Relaxed structures from a DFT study of cyclo[CH(SiI3)CHCHCHCH] adsorbed on Si-terminated Mo3Si(110)

They can include metastable forms and reference structures, such as a clean host or a free molecule. Learned potentials proposed many of the starting structures, and made any amorphous part.

A slab (C5H5I3Mo48Si25), relaxed in rev-vdW-DF2 with the first 32 atoms held:
86
Lattice="11.9807 0 0 -3.9936 11.2955 0 0 0 25" pbc="T T F"
Si 5.99 0 6
Si 9.984 1.412 6
Si 1.997 2.824 6
Si 5.99 4.236 6
Si -1.997 5.648 6
Si 1.997 7.06 6
Si 5.99 8.472 6
Si -1.997 9.884 6
Mo 0.499 0.706 6.865
Mo 3.494 0.706 6.865
Mo -0.499 3.53 6.865
Mo 8.486 3.53 6.865
Mo 4.493 6.354 6.865
Mo 7.488 6.354 6.865
Mo 0.499 9.178 6.865
Mo 3.494 9.178 6.865
Mo 7.987 0.706 7.729
Mo 5.99 2.118 7.729
Mo 3.994 3.53 7.729
Mo 1.997 4.942 7.729
Mo 0 6.354 7.729
Mo -1.997 7.766 7.729
Mo 7.987 9.178 7.729
Mo 5.99 10.589 7.729
Mo 1.498 2.118 8.594
Mo 10.483 2.118 8.594
Mo 6.489 4.942 8.594
Mo 9.485 4.942 8.594
Mo 2.496 7.766 8.594
Mo 5.491 7.766 8.594
Mo -1.498 10.589 8.594
Mo 1.498 10.589 8.594
Si 0.009 0.014 9.436
Si 7.981 2.833 9.446
Si -0.002 4.221 9.432
Si 4.004 5.644 9.446
Si 7.978 7.046 9.436
Si 0.01 8.485 9.437
Si 3.98 9.877 9.432
Si 3.996 1.415 9.457
Mo 9.409 0.63 10.304
Mo 6.523 0.805 10.311
Mo 2.578 3.594 10.311
Mo 1.452 6.256 10.305
Mo -1.443 6.443 10.314
Mo -2.554 9.096 10.317
Mo 6.556 9.259 10.315
Mo 5.438 3.454 10.364
Mo 0.004 2.114 11.149
Mo 9.988 3.534 11.134
Mo 3.997 7.771 11.134
Mo 1.992 9.182 11.149
Mo 1.995 0.701 11.169
Mo 7.992 4.947 11.161
Mo 5.994 6.361 11.161
Mo -0.005 10.587 11.169
Mo 0.433 4.86 12.067
Mo 8.441 7.702 12.104
Mo -0.47 7.822 12.113
Mo 4.439 10.501 12.066
Mo 7.529 10.635 12.114
Mo 4.4 1.987 12.221
Mo 7.626 2.246 12.154
Mo 3.57 5.117 12.155
Si 6.078 0.072 12.667
Si 9.98 1.323 12.655
Si 2.033 2.93 12.665
Si -1.953 5.701 12.69
Si 1.913 7.028 12.653
Si 6.026 8.53 12.692
Si -2.042 9.82 12.696
Si 5.972 4.207 12.765
I 8.134 2.504 14.957
I 3.644 5.679 14.951
I 4.285 1.846 15.185
Si 5.771 4.027 15.208
H 8.05 5.625 16.104
C 7.118 5.672 16.665
H 6.785 7.822 16.925
C 6.304 4.488 17.064
C 6.472 6.795 17.109
H 6.811 3.588 17.432
C 5.202 5.039 17.857
C 5.301 6.405 17.858
H 4.421 4.439 18.32
H 4.6 7.096 18.323

A slab (C5H5I3Mo48Si25), relaxed in rev-vdW-DF2 with the first 32 atoms held:
86
Lattice="11.9807 0 0 -3.9936 11.2955 0 0 0 25" pbc="T T F"
Si 5.99 0 6
Si 9.984 1.412 6
Si 1.997 2.824 6
Si 5.99 4.236 6
Si -1.997 5.648 6
Si 1.997 7.06 6
Si 5.99 8.472 6
Si -1.997 9.884 6
Mo 0.499 0.706 6.865
Mo 3.494 0.706 6.865
Mo -0.499 3.53 6.865
Mo 8.486 3.53 6.865
Mo 4.493 6.354 6.865
Mo 7.488 6.354 6.865
Mo 0.499 9.178 6.865
Mo 3.494 9.178 6.865
Mo 7.987 0.706 7.729
Mo 5.99 2.118 7.729
Mo 3.994 3.53 7.729
Mo 1.997 4.942 7.729
Mo 0 6.354 7.729
Mo -1.997 7.766 7.729
Mo 7.987 9.178 7.729
Mo 5.99 10.589 7.729
Mo 1.498 2.118 8.594
Mo 10.483 2.118 8.594
Mo 6.489 4.942 8.594
Mo 9.485 4.942 8.594
Mo 2.496 7.766 8.594
Mo 5.491 7.766 8.594
Mo -1.498 10.589 8.594
Mo 1.498 10.589 8.594
Si 3.984 1.398 9.437
Si 8 2.83 9.432
Si -0.01 4.222 9.437
Si 4.003 5.661 9.435
Si 7.976 7.063 9.446
Si 0.001 8.486 9.432
Si 4 9.875 9.445
Si 7.985 11.292 9.457
Mo 9.451 0.607 10.312
Mo 6.565 0.782 10.304
Mo 5.425 3.449 10.314
Mo 2.554 3.611 10.317
Mo 1.443 6.265 10.314
Mo -1.452 6.451 10.305
Mo -2.579 9.114 10.312
Mo 6.543 9.254 10.365
Mo 9.989 3.525 11.149
Mo 7.984 4.936 11.134
Mo 1.992 9.174 11.134
Mo -0.006 10.594 11.149
Mo 1.997 0.711 11.17
Mo 0.004 2.119 11.17
Mo 5.985 6.345 11.159
Mo 3.987 7.759 11.16
Mo 4.451 2.073 12.114
Mo 7.541 2.206 12.066
Mo 0.47 4.886 12.113
Mo 3.539 5.005 12.104
Mo -0.435 7.848 12.068
Mo 8.41 7.59 12.153
Mo 4.353 10.462 12.153
Mo 7.578 10.717 12.228
Si 5.992 0.089 12.654
Si 9.896 1.34 12.668
Si 2.042 2.887 12.697
Si 5.955 4.178 12.692
Si -1.914 5.679 12.652
Si 1.952 7.007 12.69
Si -2.035 9.778 12.667
Si 6.004 8.496 12.761
I 8.326 7.016 14.949
I 3.846 10.211 14.955
Si 6.182 8.645 15.196
I 7.679 10.832 15.196
H 3.863 7.065 15.902
C 4.77 6.966 16.496
H 5.061 4.797 16.621
C 5.38 5.804 16.89
C 5.58 8.105 17.011
H 5.073 8.992 17.411
C 6.519 6.123 17.717
C 6.636 7.485 17.815
H 7.188 5.39 18.165
H 7.403 8.038 18.353

A slab (C5H5I3Mo48Si25), relaxed in rev-vdW-DF2 with the first 32 atoms held:
86
Lattice="11.9807 0 0 -3.9936 11.2955 0 0 0 25" pbc="T T F"
Si 5.99 0 6
Si 9.984 1.412 6
Si 1.997 2.824 6
Si 5.99 4.236 6
Si -1.997 5.648 6
Si 1.997 7.06 6
Si 5.99 8.472 6
Si -1.997 9.884 6
Mo 0.499 0.706 6.865
Mo 3.494 0.706 6.865
Mo -0.499 3.53 6.865
Mo 8.486 3.53 6.865
Mo 4.493 6.354 6.865
Mo 7.488 6.354 6.865
Mo 0.499 9.178 6.865
Mo 3.494 9.178 6.865
Mo 7.987 0.706 7.729
Mo 5.99 2.118 7.729
Mo 3.994 3.53 7.729
Mo 1.997 4.942 7.729
Mo 0 6.354 7.729
Mo -1.997 7.766 7.729
Mo 7.987 9.178 7.729
Mo 5.99 10.589 7.729
Mo 1.498 2.118 8.594
Mo 10.483 2.118 8.594
Mo 6.489 4.942 8.594
Mo 9.485 4.942 8.594
Mo 2.496 7.766 8.594
Mo 5.491 7.766 8.594
Mo -1.498 10.589 8.594
Mo 1.498 10.589 8.594
Si 0.01 0.01 9.435
Si 3.987 1.394 9.441
Si 7.989 2.826 9.445
Si 0 4.238 9.444
Si 4 5.661 9.435
Si 7.99 7.06 9.445
Si 0.005 8.479 9.45
Si 3.98 9.872 9.441
Mo 9.41 0.634 10.308
Mo 6.554 0.797 10.329
Mo 5.448 3.435 10.307
Mo 2.547 3.622 10.306
Mo 1.438 6.272 10.315
Mo -1.452 6.418 10.345
Mo -2.554 9.093 10.317
Mo 6.561 9.257 10.308
Mo 0.002 2.121 11.133
Mo 9.982 3.528 11.147
Mo 7.986 4.939 11.147
Mo 5.993 6.357 11.134
Mo 1.999 0.698 11.156
Mo 3.984 7.765 11.154
Mo 2 9.186 11.166
Mo 0.006 10.596 11.166
Mo 4.453 2.056 12.097
Mo 3.543 5.02 12.076
Mo -0.444 7.843 12.071
Mo 4.446 10.533 12.098
Mo 7.547 10.662 12.08
Mo 7.586 2.257 12.189
Mo 0.413 4.782 12.162
Mo 8.364 7.627 12.168
Si 6.058 0.097 12.701
Si 9.969 1.334 12.665
Si 2.075 2.86 12.661
Si 5.919 4.196 12.662
Si 1.929 6.975 12.688
Si 5.997 8.558 12.657
Si -2.053 9.79 12.689
Si -1.972 5.669 12.791
I 0.238 4.054 14.945
I 7.803 7.225 14.963
I 8.049 2.973 15.138
Si 9.547 5.154 15.151
H -0.254 6.628 16.784
C 9.877 5.313 17.084
C -1.252 6.532 17.206
H 10.354 4.351 17.331
C 8.652 5.639 17.842
C -1.95 7.473 17.901
H 7.814 4.958 17.974
H -1.611 8.484 18.122
C 8.751 6.921 18.3
H 7.991 7.457 18.867
